Relaxed structures from a DFT study of the aqueous equilibrium [In(H2O)6]³⁺ + Br⁻ ⇌ [InBr(H2O)5]²⁺ + H2O

They can include metastable forms and fragments. Learned potentials proposed many of the starting structures.

A dissolved species (1 Br, 10 H, 1 In and 5 O atoms, charge +2, singlet), relaxed in B3LYP-D4 in a continuum of water:
17
pbc="F F F"
In 0.573 0.096 0.198
Br 2.784 0.713 1.29
O -0.309 -0.869 2.018
O -1.385 -0.467 -0.737
O -0.389 2.092 0.556
O 1.173 -1.918 -0.564
O 1.085 0.848 -1.845
H -1.132 -1.365 1.86
H -0.504 -0.261 2.753
H -1.59 0.015 -1.558
H -2.161 -0.356 -0.16
H -1.309 2.142 0.24
H -0.411 2.385 1.484
H 0.436 -2.422 -0.953
H 1.591 -2.517 0.08
H 0.917 0.217 -2.567
H 0.63 1.671 -2.095

A dissolved species (1 Br, 12 H, 1 In and 6 O atoms, charge +2, singlet), relaxed in B3LYP-D4 in a continuum of water:
20
pbc="F F F"
In -0.334 0.191 0.279
Br -2.118 1.224 1.771
O 0.416 2.188 -0.601
O 1.286 -0.682 -0.942
O 1.461 1.021 1.575
O -1.527 -1.733 -0.252
O 0.254 -1.521 1.74
O -1.601 0.581 -1.668
H 1.452 -0.219 -1.783
H -0.983 -2.518 -0.433
H 0.559 2.204 -1.563
H 0.686 -1.24 2.564
H -1.143 0.295 -2.477
H 1.32 1.087 2.534
H -1.842 1.51 -1.824
H 1.153 -1.618 -1.173
H -0.476 -2.102 2.012
H 2.272 0.495 1.469
H 1.258 2.452 -0.194
H -2.091 -1.615 -1.035

A dissolved species (1 Br, 10 H, 1 In and 5 O atoms, charge +2, singlet), relaxed in B3LYP-D4 in a continuum of water:
17
pbc="F F F"
In 0.102 0.576 -0.155
Br 0.58 3.04 -0.56
O -2.121 0.752 0.021
O -0.251 -1.606 0.186
O 0.34 0.691 2.069
O 2.23 -0.065 -0.402
O -0.284 0.056 -2.297
H 0.202 -0.16 2.523
H -2.619 0.189 -0.598
H -1.055 -1.812 0.693
H 0.461 0.224 -2.901
H 2.825 0.197 0.323
H -2.476 0.557 0.906
H 0.478 -2.07 0.635
H 2.364 -1.022 -0.524
H -0.245 1.328 2.517
H -0.531 -0.875 -2.435

A dissolved species (1 Br, 12 H, 1 In and 6 O atoms, charge +2, singlet), relaxed in B3LYP-D4 in a continuum of water:
20
pbc="F F F"
In -0.466 0.006 0.008
Br -3.005 0.139 0.03
O -0.126 1.694 1.547
O 1.735 -0.126 0.05
O -0.306 2.018 -1.216
O -0.348 -0.904 2.182
O -0.296 -0.493 -2.257
O -0.311 -2.295 -0.272
H 0.559 2.346 1.323
H 0.112 1.336 2.419
H 2.138 -0.437 -0.78
H 2.177 0.713 0.269
H 0.613 2.284 -1.395
H -0.719 2.792 -0.796
H -1.062 -1.515 2.429
H 0.477 -1.391 2.347
H 0.501 -0.987 -2.516
H -0.298 0.311 -2.804
H -0.6 -2.84 0.48
H -0.777 -2.651 -1.047

A dissolved species with 12 outer waters (1 Br, 34 H, 1 In and 17 O atoms, charge +2, singlet), relaxed in B3LYP-D4 in a continuum of water:
53
pbc="F F F"
In 0.745 0.274 -1.358
Br 2.303 2.303 -1.838
O -1.126 1.339 -1.739
O -0.529 -1.544 -0.925
O 0.728 0.669 0.794
O 2.499 -1.068 -0.794
O 0.848 -0.445 -3.446
H 0.423 -0.094 1.355
H -1.738 0.915 -2.41
H -1.299 -1.322 -0.323
H 1.719 -0.915 -3.591
H 3.121 -0.555 -0.211
H -1.667 1.509 -0.913
H 0.002 -2.209 -0.419
H 2.168 -1.817 -0.234
H 0.281 1.472 1.166
H 0.133 -1.108 -3.632
O -1.272 -2.118 -3.498
H -1.129 -2.196 -2.528
H -1.351 -3.017 -3.851
O -4.748 3.31 0.341
H -5.557 2.885 0.667
H -4.959 3.568 -0.571
O 3.259 -1.588 -3.44
H 3.31 -2.525 -3.681
H 3.203 -1.572 -2.46
O 0.383 0.842 4.138
H 0.306 0.943 5.098
H 1.355 0.812 3.941
O -2.435 -0.935 0.831
H -3.302 -1.368 0.803
H -2.6 0.041 0.742
O 3.034 0.739 3.478
H 3.494 0.013 3.925
H 3.31 0.67 2.537
O -0.55 2.556 2.234
H -0.206 3.457 2.329
H -0.276 2.063 3.048
O 3.961 0.565 0.795
H 4.926 0.457 0.796
H 3.804 1.409 0.336
O -2.691 0.225 -3.576
H -3.608 0.121 -3.28
H -2.332 -0.69 -3.641
O 1.174 -2.871 0.71
H 1.307 -3.807 0.926
H 0.797 -2.435 1.509
O -0.199 -1.257 2.44
H -1.115 -1.2 2.089
H -0.139 -0.643 3.207
O -2.516 1.728 0.499
H -3.325 2.293 0.452
H -1.921 2.123 1.176

A dissolved species with 12 outer waters (1 Br, 36 H, 1 In and 18 O atoms, charge +2, singlet), relaxed in B3LYP-D4 in a continuum of water:
56
pbc="F F F"
In -1.381 0.475 -0.122
Br -3.898 0.981 -0.22
O -1.123 1.764 1.868
O 0.79 0.161 0.008
O -0.827 2.688 -0.764
O -1.709 -1.031 1.586
O -1.19 0.66 -2.451
O -1.452 -1.657 -1.045
H -0.159 1.93 1.995
H -1.437 1.314 2.692
H 1.251 0.44 -0.839
H 1.183 0.739 0.718
H 0.139 2.891 -0.718
H -1.263 3.366 -0.193
H -1.176 -1.86 1.57
H -1.768 -0.703 2.514
H -0.632 -0.033 -2.89
H -0.8 1.524 -2.654
H -1.126 -2.36 -0.434
H -0.902 -1.749 -1.865
O 2.062 -2.344 0.126
H 1.658 -1.451 0.202
H 2.808 -2.363 0.773
O -0.359 -3.274 0.885
H 0.597 -3.128 0.673
H -0.478 -4.219 1.062
O 2.696 -1.778 -2.465
H 3.431 -2.272 -2.858
H 2.591 -2.108 -1.536
O 4.174 -2.513 1.879
H 3.908 -2.573 2.81
H 4.774 -1.751 1.847
O -4.717 0.687 4.296
H -4.941 1.581 4.6
H -5.148 0.098 4.936
O 1.898 3.205 -0.654
H 2.237 2.493 -1.237
H 2.261 4.035 -0.997
O 2.143 0.867 -2.179
H 2.515 -0.028 -2.372
H 1.528 1.046 -2.908
O -2.062 0.286 3.924
H -1.596 0.197 4.769
H -3.02 0.429 4.137
O 0.063 -1.549 -3.283
H 1.019 -1.703 -3.104
H -0.164 -2.029 -4.115
O -2.089 4.245 1.129
H -1.551 4.96 1.501
H -1.834 3.441 1.636
O 1.596 2.021 1.761
H 1.88 2.622 1.032
H 2.328 1.966 2.393
O -0.57 -2.879 -5.6
H -0.833 -2.277 -6.315
H -1.324 -3.482 -5.503
